Relaxed point defects in TiHfS6 (Pm)

Each is one defect in a periodic cell, named by the atoms that it adds and removes. Nearby atoms may have rearranged, and its site needn't be the most stable one. Unless it was free, the lattice is the bulk crystal's, which may come from another functional.

One Hf vacancy (Hf5S36Ti6, charge -2), loosely relaxed in r2SCAN+rVV10:
47
Lattice="3.9087 0 8.8256 10.1142 0 -0.0007 0 10.5121 0" pbc="T T T"
S 6.745 1.737 1.519
S 1.69 1.747 1.564
S 4.723 1.769 1.567
S 9.783 1.757 1.563
S 1.71 5.248 1.612
S 6.737 5.248 1.572
S 4.716 5.272 1.569
S 9.807 5.298 1.633
S 6.737 8.727 1.565
S 9.802 8.732 1.633
S 1.705 8.759 1.601
S 4.716 8.792 1.573
Ti 5.721 7.011 3.038
Ti 5.724 0.033 3.053
Ti 10.826 0.03 3.072
Ti 5.716 3.474 3.054
Ti 10.826 3.476 3.071
Ti 10.834 7.011 3.075
S 3.218 0.078 3.897
S 3.213 3.428 3.9
S 8.272 3.541 3.862
S 3.222 7.014 3.908
S 8.267 7.01 3.9
S 8.27 10.477 3.862
S 5.802 1.758 4.785
S 10.752 1.75 4.801
S 5.75 5.259 4.808
S 10.792 5.252 4.836
S 5.756 8.767 4.81
S 10.798 8.768 4.838
Hf 3.211 5.135 5.621
Hf 3.218 8.892 5.626
Hf 8.275 1.756 5.662
Hf 8.269 5.251 5.744
Hf 8.273 8.772 5.746
S 7.249 0.029 7.298
S 9.32 0.028 7.279
S 7.24 3.485 7.292
S 9.311 3.486 7.285
S 7.251 7.013 7.337
S 9.315 7.011 7.31
S 4.233 7.005 7.377
S 12.357 7.005 7.442
S 4.228 3.793 7.483
S 12.35 3.844 7.541
S 4.227 10.24 7.475
S 12.347 10.18 7.546

One Hf vacancy (Hf5S36Ti6, charge -1, atomic moments summing to 0.7 μB), loosely relaxed in r2SCAN+rVV10:
47
Lattice="3.9087 0 8.8256 10.1142 0 -0.0007 0 10.5121 0" pbc="T T T"
S 6.743 1.751 1.529
S 1.687 1.729 1.556
S 9.781 1.746 1.572
S 4.723 1.785 1.556
S 1.709 5.213 1.613
S 4.719 5.293 1.556
S 6.738 5.254 1.565
S 9.809 5.279 1.645
S 1.687 8.738 1.565
S 6.719 8.748 1.561
S 9.785 8.726 1.649
S 4.701 8.816 1.589
Ti 5.715 3.491 3.037
Ti 5.721 7.023 3.032
Ti 10.829 0.014 3.059
Ti 5.707 0.057 3.057
Ti 10.835 3.443 3.084
Ti 10.833 6.997 3.074
S 3.195 0.085 3.894
S 3.233 3.422 3.899
S 8.28 3.533 3.872
S 3.219 7.011 3.893
S 8.266 7.01 3.902
S 8.256 10.488 3.87
S 10.763 1.728 4.815
S 5.791 1.781 4.796
S 10.81 5.237 4.84
S 5.76 5.267 4.804
S 5.742 8.783 4.808
S 10.792 8.761 4.835
Hf 3.23 5.159 5.629
Hf 3.209 8.871 5.626
Hf 8.276 1.755 5.679
Hf 8.278 5.252 5.754
Hf 8.265 8.775 5.753
S 7.24 0.025 7.311
S 9.308 0.026 7.295
S 7.262 3.486 7.313
S 9.329 3.49 7.288
S 7.256 7.012 7.344
S 9.321 7.018 7.308
S 4.242 7.003 7.372
S 4.191 10.321 7.421
S 4.256 3.754 7.464
S 12.393 3.78 7.514
S 12.364 7.016 7.45
S 12.335 10.196 7.554

One Hf vacancy (Hf5S36Ti6, charge +1, atomic moments summing to 0.7 μB), loosely relaxed in r2SCAN+rVV10:
47
Lattice="3.9087 0 8.8256 10.1142 0 -0.0007 0 10.5121 0" pbc="T T T"
S 1.695 1.694 1.533
S 6.736 1.75 1.611
S 4.719 1.81 1.578
S 1.672 5.182 1.555
S 9.775 5.198 1.636
S 4.738 5.343 1.596
S 6.753 5.254 1.571
S 1.676 8.672 1.557
S 9.772 8.749 1.592
S 4.738 8.812 1.606
S 6.753 8.797 1.607
S 9.795 1.747 1.664
Ti 10.861 10.477 3.048
Ti 5.666 0.059 3.092
Ti 10.898 3.437 3.101
Ti 5.697 3.53 3.058
Ti 5.759 7.048 3.071
Ti 10.788 6.969 3.057
S 3.218 3.512 3.839
S 3.212 10.507 3.809
S 3.208 7.012 3.895
S 8.277 6.997 3.938
S 8.242 0.018 3.967
S 8.313 3.474 3.978
S 5.773 5.286 4.83
S 10.779 8.736 4.821
S 5.715 8.809 4.85
S 10.81 1.636 4.886
S 5.77 1.854 4.871
S 10.846 5.213 4.854
Hf 3.272 5.21 5.714
Hf 3.163 8.833 5.691
Hf 8.277 1.745 5.82
Hf 8.317 5.246 5.797
Hf 8.238 8.758 5.786
S 12.143 0.32 6.953
S 4.388 3.254 6.987
S 9.446 3.495 7.304
S 4.253 7.035 7.299
S 9.322 7.011 7.344
S 12.321 7.05 7.337
S 7.12 10.5 7.315
S 3.93 0.104 7.38
S 7.257 6.997 7.372
S 9.188 10.477 7.446
S 7.377 3.516 7.467
S 12.639 3.532 7.522

One Hf vacancy (Hf5S36Ti6, charge -3, atomic moments summing to 0.7 μB), relaxed in r2SCAN+rVV10:
47
Lattice="3.9087 0 8.8256 10.1142 0 -0.0007 0 10.5121 0" pbc="T T T"
S 6.726 1.719 1.517
S 1.696 1.742 1.564
S 4.705 1.787 1.581
S 9.791 1.758 1.579
S 1.716 5.241 1.613
S 6.733 5.234 1.59
S 4.712 5.302 1.579
S 9.813 5.294 1.606
S 6.731 8.696 1.575
S 9.802 8.74 1.611
S 1.705 8.753 1.588
S 4.71 8.818 1.594
Ti 5.706 0.035 3.067
Ti 10.84 0.03 3.072
Ti 5.696 3.472 3.065
Ti 10.841 3.473 3.076
Ti 5.696 7.014 3.068
Ti 10.844 7.011 3.077
S 3.211 0.033 3.915
S 3.218 3.469 3.921
S 8.271 3.538 3.859
S 8.267 7.01 3.902
S 8.269 10.475 3.853
S 3.22 7.013 3.96
S 10.756 1.75 4.798
S 5.808 1.761 4.784
S 10.801 5.241 4.839
S 5.749 5.251 4.825
S 5.75 8.783 4.83
S 10.801 8.773 4.839
Hf 8.281 1.745 5.653
Hf 3.226 5.137 5.749
Hf 8.276 5.249 5.735
Hf 8.276 8.777 5.738
Hf 3.211 8.894 5.756
S 7.263 0 7.315
S 9.337 0.039 7.267
S 7.241 3.463 7.274
S 9.312 3.499 7.28
S 7.247 6.993 7.326
S 9.313 7.026 7.313
S 12.323 6.968 7.325
S 4.247 7.062 7.314
S 4.218 0.064 7.352
S 12.356 3.516 7.438
S 4.252 3.609 7.466
S 12.341 10.38 7.553

One Ti vacancy (Hf6S36Ti5, charge -2), loosely relaxed in r2SCAN+rVV10:
47
Lattice="3.9087 0 8.8256 10.1142 0 -0.0007 0 10.5121 0" pbc="T T T"
S 1.663 2.186 1.414
S 1.664 8.322 1.417
S 9.809 8.358 1.447
S 9.807 2.153 1.46
S 1.658 5.264 1.494
S 9.805 5.266 1.53
S 4.733 1.744 1.619
S 6.759 1.724 1.617
S 6.756 5.244 1.588
S 4.736 5.265 1.604
S 4.737 8.785 1.621
S 6.764 8.768 1.619
Ti 5.745 0.001 3.136
Ti 5.749 3.49 3.069
Ti 5.752 7.023 3.071
Ti 10.803 3.401 3.215
Ti 10.798 7.109 3.215
S 3.297 0.003 3.913
S 8.188 0.001 3.928
S 3.225 3.51 3.905
S 8.254 3.516 3.933
S 3.229 7.007 3.905
S 8.257 6.999 3.935
S 5.748 5.258 4.839
S 5.746 1.79 4.869
S 10.8 1.764 4.857
S 10.794 5.257 4.854
S 5.746 8.728 4.87
S 10.802 8.751 4.856
Hf 3.196 1.745 5.738
Hf 3.193 5.259 5.75
Hf 3.195 8.775 5.739
Hf 8.29 1.739 5.755
Hf 8.287 5.259 5.792
Hf 8.294 8.78 5.756
S 4.258 0.007 7.336
S 9.325 0.004 7.344
S 4.256 3.527 7.28
S 12.312 3.504 7.34
S 4.249 6.994 7.283
S 12.303 7.005 7.329
S 7.263 0.004 7.39
S 12.309 0 7.357
S 7.252 3.507 7.356
S 9.316 3.498 7.357
S 7.249 7.015 7.352
S 9.312 7.018 7.361

One Ti vacancy (Hf6S36Ti5, charge -1, atomic moments summing to 0.6 μB), loosely relaxed in r2SCAN+rVV10:
47
Lattice="3.9087 0 8.8256 10.1142 0 -0.0007 0 10.5121 0" pbc="T T T"
S 1.635 2.155 1.411
S 1.632 8.372 1.423
S 9.814 2.1 1.487
S 1.649 5.258 1.494
S 9.801 5.274 1.53
S 9.809 8.382 1.461
S 4.734 1.747 1.612
S 6.756 1.732 1.603
S 6.753 5.246 1.581
S 4.735 5.261 1.599
S 4.733 8.776 1.612
S 6.755 8.768 1.604
Ti 5.747 0.002 3.118
Ti 5.751 3.494 3.063
Ti 5.752 7.018 3.061
Ti 10.798 3.424 3.257
Ti 10.798 7.081 3.255
S 3.286 0.011 3.894
S 3.218 3.52 3.904
S 8.26 3.523 3.942
S 3.219 7.001 3.906
S 8.258 6.987 3.943
S 8.201 10.509 3.908
S 5.746 5.259 4.838
S 5.749 1.784 4.856
S 10.804 1.773 4.854
S 10.793 5.256 4.883
S 5.745 8.735 4.852
S 10.798 8.74 4.851
Hf 3.202 1.752 5.733
Hf 3.195 8.782 5.725
Hf 8.289 1.735 5.751
Hf 3.204 5.261 5.762
Hf 8.269 5.255 5.814
Hf 8.286 8.773 5.753
S 4.253 0.008 7.325
S 12.301 0.008 7.336
S 4.283 3.526 7.266
S 9.323 3.489 7.348
S 4.273 7.008 7.26
S 9.323 10.51 7.332
S 7.259 -0.001 7.369
S 7.26 3.49 7.381
S 12.339 3.503 7.373
S 7.252 7.021 7.377
S 9.316 7.018 7.353
S 12.328 7.022 7.352

One Ti vacancy (Hf6S36Ti5, charge +1, atomic moments summing to 0.7 μB), loosely relaxed in r2SCAN+rVV10:
47
Lattice="3.9087 0 8.8256 10.1142 0 -0.0007 0 10.5121 0" pbc="T T T"
S 4.712 1.835 1.527
S 6.731 1.792 1.536
S 1.669 4.982 1.535
S 9.776 5.14 1.521
S 4.704 5.318 1.543
S 6.723 5.272 1.52
S 1.678 8.305 1.451
S 4.757 8.822 1.503
S 6.794 8.792 1.562
S 9.815 1.7 1.669
S 1.628 1.582 1.84
S 10.408 9.093 2.618
Ti 5.727 0.057 3.006
Ti 5.718 3.541 3.023
Ti 10.783 6.748 3.03
Ti 5.733 7.044 2.978
Ti 10.776 3.412 3.125
S 3.233 0.098 3.845
S 8.268 6.978 3.848
S 8.164 0.085 3.871
S 3.205 3.521 3.907
S 8.239 3.504 3.901
S 3.191 6.983 3.86
S 10.791 8.698 4.743
S 5.716 1.803 4.807
S 5.731 5.302 4.793
S 5.716 8.797 4.752
S 10.795 5.179 4.89
S 10.781 1.901 5.037
Hf 3.212 8.815 5.649
Hf 8.242 5.257 5.744
Hf 8.229 8.802 5.665
Hf 3.201 1.782 5.777
Hf 8.243 1.752 5.765
Hf 3.226 5.279 5.758
S 9.319 7.046 7.234
S 7.217 0.002 7.338
S 4.298 3.528 7.311
S 9.292 3.533 7.331
S 4.263 7.06 7.256
S 7.258 7.058 7.311
S 12.32 7.083 7.317
S 4.238 10.505 7.313
S 9.278 10.488 7.294
S 12.288 10.505 7.306
S 7.237 3.534 7.38
S 12.357 3.552 7.422

One S vacancy (Hf6S35Ti6, charge +2), relaxed in r2SCAN+rVV10:
47
Lattice="3.9087 0 8.8256 10.1142 0 -0.0007 0 10.5121 0" pbc="T T T"
S 1.696 5.294 1.526
S 9.779 5.309 1.54
S 1.696 8.706 1.529
S 9.779 8.72 1.537
S 1.701 1.736 1.64
S 6.759 1.746 1.604
S 4.739 1.756 1.601
S 9.79 1.77 1.625
S 4.734 5.242 1.609
S 6.753 5.235 1.597
S 4.732 8.78 1.609
S 6.751 8.774 1.597
Ti 10.801 3.634 2.947
Ti 10.799 10.382 2.945
Ti 5.747 0.004 3.058
Ti 5.751 3.499 3.057
Ti 5.748 7.008 3.066
Ti 10.8 7.008 3.055
S 3.091 0.051 3.94
S 8.399 0.05 3.944
S 3.09 3.456 3.938
S 8.397 3.454 3.945
S 3.203 7.009 3.902
S 8.283 7.008 3.904
S 5.749 5.234 4.831
S 10.802 5.235 4.827
S 5.747 8.785 4.831
S 10.801 8.785 4.827
S 5.746 1.754 4.863
Hf 3.365 1.757 5.808
Hf 8.125 1.752 5.817
Hf 3.21 5.263 5.764
Hf 8.283 5.268 5.772
Hf 3.207 8.759 5.763
Hf 8.281 8.75 5.771
S 9.312 0.042 7.318
S 12.289 0.043 7.311
S 9.339 3.467 7.294
S 12.315 3.462 7.336
S 4.261 7.01 7.313
S 9.322 7.011 7.339
S 12.307 7.008 7.349
S 4.269 3.549 7.366
S 7.273 3.543 7.411
S 7.255 7.007 7.355
S 4.244 10.476 7.379
S 7.246 10.467 7.39

One S vacancy (Hf6S35Ti6, charge -2), loosely relaxed in r2SCAN+rVV10:
47
Lattice="3.9087 0 8.8256 10.1142 0 -0.0007 0 10.5121 0" pbc="T T T"
S 4.128 3.493 1.296
S 9.751 1.709 1.63
S 1.694 1.773 1.573
S 1.693 5.204 1.571
S 9.753 5.305 1.628
S 6.371 5.449 1.642
S 1.758 8.742 1.614
S 4.853 8.769 1.615
S 6.864 8.759 1.635
S 9.855 8.767 1.572
S 6.403 1.568 1.66
Ti 5.553 3.5 2.919
Ti 10.836 0.011 3.067
Ti 10.782 3.498 3.051
Ti 5.865 7.033 3.118
Ti 10.835 6.989 3.067
Ti 5.87 10.483 3.121
S 3.274 0.036 3.884
S 8.311 3.503 3.851
S 3.275 6.969 3.882
S 8.329 7.038 3.938
S 8.331 10.47 3.94
S 3.151 3.503 4.003
S 10.829 1.741 4.845
S 5.743 1.776 4.839
S 5.747 5.24 4.838
S 10.83 5.265 4.845
S 10.863 8.758 4.84
S 5.822 8.765 4.944
Hf 8.292 1.767 5.701
Hf 8.293 5.242 5.707
Hf 3.283 8.759 5.72
Hf 3.242 1.756 5.785
Hf 3.242 5.252 5.784
Hf 8.329 8.76 5.822
S 7.234 3.495 7.184
S 9.365 0.039 7.337
S 9.293 3.506 7.272
S 4.289 7.024 7.333
S 9.373 6.978 7.333
S 12.34 7.037 7.334
S 4.282 10.496 7.339
S 12.333 10.483 7.328
S 7.305 0.029 7.372
S 4.25 3.504 7.377
S 12.3 3.506 7.401
S 7.314 6.97 7.383

One S vacancy (Hf6S35Ti6, charge +1, atomic moments summing to 0.7 μB), relaxed in r2SCAN+rVV10:
47
Lattice="3.9087 0 8.8256 10.1142 0 -0.0007 0 10.5121 0" pbc="T T T"
S 1.698 1.743 1.62
S 6.76 1.747 1.601
S 4.74 1.754 1.595
S 9.79 1.764 1.594
S 4.735 5.247 1.602
S 6.755 5.237 1.596
S 1.695 5.269 1.553
S 9.782 5.288 1.558
S 1.691 8.73 1.551
S 9.778 8.741 1.563
S 4.732 8.776 1.606
S 6.752 8.768 1.592
Ti 10.796 3.562 2.99
Ti 10.795 10.458 2.988
Ti 5.749 0.003 3.063
Ti 5.748 3.498 3.063
Ti 5.748 7.008 3.065
Ti 10.8 7.008 3.051
S 3.131 0.045 3.935
S 8.353 0.042 3.937
S 3.135 3.461 3.932
S 8.356 3.46 3.938
S 3.208 7.009 3.904
S 8.278 7.009 3.908
S 5.75 5.24 4.833
S 10.803 5.235 4.838
S 5.746 8.78 4.834
S 10.801 8.785 4.838
S 5.747 1.754 4.859
Hf 3.337 1.756 5.782
Hf 8.157 1.752 5.788
Hf 3.21 5.261 5.762
Hf 8.284 5.261 5.768
Hf 3.207 8.762 5.763
Hf 8.281 8.757 5.769
S 9.319 0.042 7.305
S 12.291 0.043 7.306
S 9.337 3.465 7.29
S 12.31 3.464 7.323
S 4.264 7.011 7.313
S 7.249 7.007 7.347
S 9.316 7.009 7.339
S 4.264 3.539 7.361
S 7.271 3.534 7.404
S 12.313 7.008 7.353
S 4.246 10.485 7.374
S 7.253 10.481 7.392

One interstitial Hf atom (Hf7S36Ti6, charge +2), relaxed in r2SCAN+rVV10:
49
Lattice="3.9087 0 8.8256 10.1142 0 -0.0007 0 10.5121 0" pbc="T T T"
S 6.817 8.748 1.401
S 4.756 1.767 1.525
S 6.778 1.761 1.514
S 6.778 5.23 1.513
S 4.756 5.255 1.527
S 1.724 1.741 1.586
S 9.821 1.759 1.592
S 1.724 5.246 1.587
S 9.82 5.255 1.587
S 1.725 8.746 1.64
S 4.779 8.765 1.58
S 9.821 8.767 1.649
Ti 5.781 0.074 3.013
Ti 5.766 3.503 2.99
Ti 5.782 6.929 3.019
Ti 10.831 0.04 3.063
Ti 10.828 3.504 3.06
Ti 10.829 6.963 3.062
S 3.24 0.011 3.891
S 8.302 0.009 3.882
S 3.248 3.507 3.882
S 8.285 3.504 3.872
S 3.241 6.991 3.888
S 8.303 6.994 3.882
S 5.792 8.761 4.692
S 5.76 1.771 4.782
S 5.763 5.233 4.782
S 10.828 1.753 4.852
S 10.826 5.255 4.854
S 10.837 8.759 4.941
Hf 3.273 1.778 5.734
Hf 8.258 1.779 5.723
Hf 3.275 5.235 5.742
Hf 8.256 5.234 5.729
Hf 3.358 8.754 5.697
Hf 8.192 8.757 5.701
S 4.451 7.045 7.236
S 7.101 7.045 7.238
S 4.428 10.475 7.25
S 7.115 10.484 7.24
S 4.301 3.501 7.328
S 7.241 3.506 7.327
S 9.305 3.502 7.297
S 12.351 3.504 7.32
S 9.259 0.097 7.4
S 12.398 0.097 7.429
S 9.266 6.906 7.404
S 12.402 6.913 7.434
Hf 10.831 8.752 7.601

One interstitial Hf atom (Hf7S36Ti6, charge +4), loosely relaxed in r2SCAN+rVV10:
49
Lattice="3.9087 0 8.8256 10.1142 0 -0.0007 0 10.5121 0" pbc="T T T"
S 4.891 8.76 1.488
S 1.687 1.745 1.561
S 9.784 1.746 1.584
S 4.728 1.773 1.586
S 6.751 1.757 1.561
S 4.73 5.235 1.586
S 6.753 5.249 1.568
S 1.688 5.263 1.558
S 9.785 5.254 1.586
S 9.829 8.756 1.619
S 1.732 8.761 1.653
S 6.946 8.753 1.694
Ti 5.743 3.505 3.031
Ti 10.802 3.506 3.029
Ti 10.81 0.047 3.059
Ti 5.747 0.13 3.097
Ti 5.748 6.877 3.106
Ti 10.813 6.963 3.058
S 3.224 0.023 3.879
S 8.274 0.034 3.91
S 3.224 3.508 3.866
S 8.251 3.506 3.866
S 3.226 6.989 3.882
S 8.277 6.978 3.911
S 10.798 1.769 4.838
S 10.804 5.24 4.839
S 5.746 8.764 4.79
S 5.736 1.779 4.856
S 5.731 5.23 4.857
S 10.799 8.76 4.924
Hf 3.229 8.764 5.644
Hf 3.208 1.805 5.712
Hf 8.255 1.817 5.718
Hf 3.21 5.206 5.717
Hf 8.259 5.198 5.716
Hf 8.24 8.763 5.666
S 4.254 3.504 7.314
S 7.228 3.509 7.343
S 9.295 3.505 7.33
S 12.304 3.508 7.339
S 7.232 7.047 7.327
S 4.272 7.069 7.277
S 4.276 10.472 7.262
S 7.233 10.468 7.339
S 9.279 0.118 7.388
S 9.279 6.89 7.401
S 12.346 0.102 7.472
S 12.347 6.916 7.476
Hf 10.771 8.765 8.068

One interstitial Hf atom (Hf7S36Ti6, charge -2), loosely relaxed in r2SCAN+rVV10:
49
Lattice="3.9087 0 8.8256 10.1142 0 -0.0007 0 10.5121 0" pbc="T T T"
S 6.744 1.749 1.508
S 6.749 5.233 1.517
S 4.68 8.765 1.452
S 1.691 1.761 1.635
S 4.724 1.757 1.559
S 9.789 1.757 1.642
S 1.695 5.227 1.637
S 4.729 5.267 1.551
S 9.793 5.271 1.638
S 1.849 8.755 1.648
S 9.809 8.76 1.617
S 7.33 8.751 1.841
Ti 5.78 7.068 2.936
Ti 5.78 10.448 2.933
Ti 5.726 3.505 3.05
Ti 10.791 3.507 3.133
Ti 10.833 7.062 3.068
Ti 10.828 10.46 3.067
S 3.205 7.023 3.947
S 3.202 10.498 3.946
S 8.266 0.008 3.969
S 3.197 3.509 3.981
S 8.227 3.502 3.955
S 8.266 7.003 3.971
S 5.706 8.762 4.732
S 5.704 1.755 4.757
S 5.705 5.256 4.759
S 10.776 1.745 4.873
S 10.776 5.268 4.875
S 10.782 8.761 4.862
Hf 3.203 1.703 5.814
Hf 8.17 1.727 5.802
Hf 3.202 5.312 5.822
Hf 8.173 5.282 5.798
Hf 3.279 8.764 5.882
Hf 8.082 8.76 5.861
S 4.553 0.009 7.239
S 6.806 0.02 7.212
S 4.558 7.008 7.234
S 6.808 6.989 7.218
S 9.292 0.03 7.298
S 4.245 3.502 7.343
S 9.227 3.503 7.342
S 9.289 6.979 7.305
S 7.168 3.509 7.384
S 12.304 3.507 7.382
S 12.165 7.062 7.372
S 12.167 10.468 7.38
Hf 10.57 8.763 8.307

One interstitial Hf atom (Hf7S36Ti6, charge -4), loosely relaxed in r2SCAN+rVV10:
49
Lattice="3.9087 0 8.8256 10.1142 0 -0.0007 0 10.5121 0" pbc="T T T"
Hf 0.232 7.009 0.376
S 1.661 1.746 1.577
S 6.732 1.744 1.558
S 9.767 1.749 1.603
S 4.712 1.757 1.582
S 4.592 5.28 1.614
S 6.809 5.264 1.592
S 1.833 5.388 1.613
S 1.838 8.621 1.612
S 4.588 8.739 1.613
S 6.803 8.744 1.59
S 9.312 5.263 1.75
S 9.31 8.75 1.754
Ti 5.736 3.573 3.01
Ti 10.754 3.664 2.988
Ti 5.72 7.007 2.986
Ti 10.764 10.349 2.985
Ti 5.733 10.442 3.011
Ti 10.726 7.007 3.164
S 3.231 3.553 3.942
S 3.231 10.465 3.939
S 8.266 3.521 3.963
S 3.257 7.006 3.996
S 8.251 7.009 4.011
S 8.269 10.498 3.963
S 5.756 1.754 4.801
S 10.816 1.753 4.756
S 5.792 5.211 4.809
S 5.791 8.808 4.807
S 10.836 5.226 4.892
S 10.836 8.793 4.892
Hf 3.229 1.754 5.7
Hf 8.306 1.754 5.745
Hf 3.294 5.306 5.834
Hf 8.355 5.29 5.843
Hf 3.292 8.715 5.833
Hf 8.353 8.735 5.84
S 4.915 7.005 6.91
S 12.342 0.03 7.34
S 12.335 3.497 7.33
S 7.283 7.013 7.322
S 9.527 7.012 7.338
S 4.287 0.013 7.36
S 7.281 0.015 7.37
S 9.342 0.037 7.371
S 4.279 3.469 7.365
S 7.279 3.503 7.368
S 9.34 3.465 7.374
S 12.271 7.013 7.411

One interstitial Hf atom (Hf7S36Ti6, charge +3, atomic moments summing to 0.6 μB), relaxed in r2SCAN+rVV10:
49
Lattice="3.9087 0 8.8256 10.1142 0 -0.0007 0 10.5121 0" pbc="T T T"
S 6.838 8.748 1.428
S 4.757 1.763 1.536
S 6.779 1.76 1.52
S 6.778 5.232 1.521
S 4.756 5.255 1.537
S 1.719 1.739 1.569
S 9.816 1.754 1.581
S 1.718 5.251 1.569
S 9.814 5.255 1.581
S 1.72 8.749 1.631
S 4.794 8.764 1.599
S 9.816 8.764 1.649
Ti 5.782 0.087 3.028
Ti 5.766 3.502 2.991
Ti 10.827 3.503 3.041
Ti 5.782 6.916 3.034
Ti 10.83 0.044 3.054
Ti 10.828 6.961 3.054
S 3.241 0.018 3.878
S 8.3 0.014 3.879
S 3.248 3.507 3.858
S 8.281 3.502 3.854
S 3.241 6.989 3.879
S 8.299 6.988 3.879
S 5.789 8.762 4.731
S 5.76 1.772 4.795
S 10.825 1.756 4.841
S 5.76 5.232 4.796
S 10.825 5.25 4.842
S 10.833 8.757 4.952
Hf 3.261 1.796 5.71
Hf 8.266 1.796 5.704
Hf 3.263 5.215 5.714
Hf 8.265 5.212 5.707
Hf 3.328 8.761 5.656
Hf 8.22 8.758 5.668
S 4.386 7.054 7.241
S 4.294 3.504 7.313
S 7.244 3.502 7.319
S 9.31 3.503 7.296
S 12.343 3.506 7.314
S 7.174 7.04 7.265
S 4.371 10.479 7.251
S 7.179 10.472 7.267
S 9.254 0.116 7.414
S 12.411 0.114 7.446
S 9.257 6.888 7.416
S 12.423 6.9 7.456
Hf 10.832 8.755 7.679

One interstitial Hf atom (Hf7S36Ti6, charge +1, atomic moments summing to 0.7 μB), loosely relaxed in r2SCAN+rVV10:
49
Lattice="3.9087 0 8.8256 10.1142 0 -0.0007 0 10.5121 0" pbc="T T T"
S 4.749 1.761 1.522
S 6.775 1.755 1.504
S 6.779 5.24 1.508
S 4.755 5.255 1.515
S 6.834 8.749 1.45
S 1.716 1.736 1.599
S 9.813 1.756 1.611
S 1.722 5.255 1.602
S 9.819 5.265 1.594
S 4.787 8.763 1.573
S 1.724 8.748 1.651
S 9.821 8.769 1.652
Ti 5.774 0.078 3.018
Ti 5.766 3.503 2.972
Ti 5.774 6.923 3.024
Ti 10.827 0.027 3.086
Ti 10.827 3.51 3.068
Ti 10.827 6.975 3.085
S 3.246 3.513 3.893
S 8.283 3.51 3.885
S 3.253 7.004 3.899
S 8.288 7.004 3.893
S 3.249 10.508 3.907
S 8.286 10.507 3.9
S 5.788 8.767 4.686
S 5.76 1.786 4.766
S 5.761 5.212 4.758
S 10.827 1.757 4.856
S 10.827 5.254 4.855
S 10.834 8.765 4.934
Hf 3.289 1.763 5.74
Hf 8.241 1.765 5.729
Hf 8.23 5.26 5.75
Hf 3.305 5.261 5.764
Hf 3.408 8.741 5.773
Hf 8.146 8.743 5.775
S 4.554 -0.001 7.219
S 4.652 7.016 7.181
S 6.906 7.014 7.18
S 6.999 10.511 7.224
S 9.295 0.084 7.336
S 4.316 3.497 7.332
S 7.232 3.501 7.336
S 9.293 3.506 7.296
S 12.37 3.507 7.328
S 9.326 6.922 7.319
S 12.347 6.937 7.34
S 12.373 0.076 7.368
Hf 10.827 8.72 7.688

One interstitial Hf atom (Hf7S36Ti6, charge -1, atomic moments summing to 0.7 μB), loosely relaxed in r2SCAN+rVV10:
49
Lattice="3.9087 0 8.8256 10.1142 0 -0.0007 0 10.5121 0" pbc="T T T"
S 6.732 1.746 1.518
S 6.739 5.239 1.527
S 4.765 8.767 1.476
S 1.677 1.744 1.64
S 4.71 1.765 1.565
S 9.775 1.753 1.649
S 1.681 5.245 1.642
S 4.717 5.259 1.559
S 9.78 5.272 1.643
S 9.795 8.762 1.641
S 1.775 8.755 1.693
S 7.112 8.751 1.724
Ti 5.751 0.01 3.002
Ti 5.725 3.503 3.03
Ti 5.753 6.993 3.007
Ti 10.785 3.505 3.121
Ti 10.803 7.033 3.106
Ti 10.799 10.488 3.106
S 8.231 3.502 3.944
S 3.212 7.026 3.945
S 3.209 10.495 3.945
S 8.247 -0.001 3.955
S 3.197 3.508 3.964
S 8.25 7.011 3.957
S 5.714 8.762 4.733
S 5.708 1.775 4.776
S 5.71 5.236 4.777
S 10.779 1.751 4.88
S 10.778 5.261 4.881
S 10.772 8.761 4.908
Hf 3.226 1.718 5.808
Hf 8.179 1.734 5.796
Hf 3.225 5.297 5.812
Hf 8.181 5.275 5.793
Hf 3.321 8.764 5.883
Hf 8.087 8.761 5.863
S 4.586 0.012 7.237
S 6.82 0.015 7.218
S 4.591 7.005 7.231
S 6.821 6.995 7.221
S 9.29 0.051 7.309
S 4.26 3.505 7.35
S 9.239 3.504 7.337
S 9.289 6.957 7.317
S 12.214 0.001 7.36
S 7.181 3.508 7.385
S 12.318 3.506 7.378
S 12.213 7.017 7.354
Hf 10.669 8.763 8.085

One interstitial Hf atom (Hf7S36Ti6, charge -3, atomic moments summing to 0.8 μB), loosely relaxed in r2SCAN+rVV10:
49
Lattice="3.9087 0 8.8256 10.1142 0 -0.0007 0 10.5121 0" pbc="T T T"
S 4.677 8.764 1.423
S 6.742 1.748 1.503
S 6.747 5.236 1.518
S 4.73 5.268 1.549
S 1.692 1.759 1.633
S 4.725 1.752 1.552
S 9.79 1.756 1.642
S 1.696 5.229 1.634
S 9.794 5.273 1.638
S 1.858 8.756 1.636
S 9.812 8.763 1.612
S 7.337 8.753 1.822
Ti 5.782 7.091 2.942
Ti 5.783 10.426 2.938
Ti 5.727 3.499 3.052
Ti 10.792 3.505 3.137
Ti 10.834 7.07 3.072
Ti 10.829 10.45 3.073
S 8.272 -0.001 3.972
S 3.197 3.507 3.987
S 8.23 3.502 3.954
S 3.202 7.031 3.954
S 8.27 7.009 3.972
S 3.199 10.491 3.954
S 5.707 8.762 4.745
S 5.704 1.752 4.759
S 5.704 5.26 4.756
S 10.777 1.748 4.875
S 10.777 5.268 4.874
S 10.782 8.761 4.867
Hf 3.205 1.697 5.817
Hf 8.165 1.725 5.796
Hf 3.206 5.32 5.822
Hf 8.167 5.287 5.794
Hf 3.282 8.764 5.888
Hf 8.08 8.761 5.864
S 4.556 0.01 7.245
S 6.806 0.023 7.22
S 4.56 7.004 7.243
S 6.806 6.987 7.226
S 9.291 0.035 7.291
S 4.245 3.503 7.342
S 9.225 3.5 7.335
S 9.287 6.971 7.3
S 7.168 3.51 7.38
S 12.305 3.51 7.383
S 12.16 7.067 7.371
S 12.161 10.465 7.375
Hf 10.549 8.762 8.315
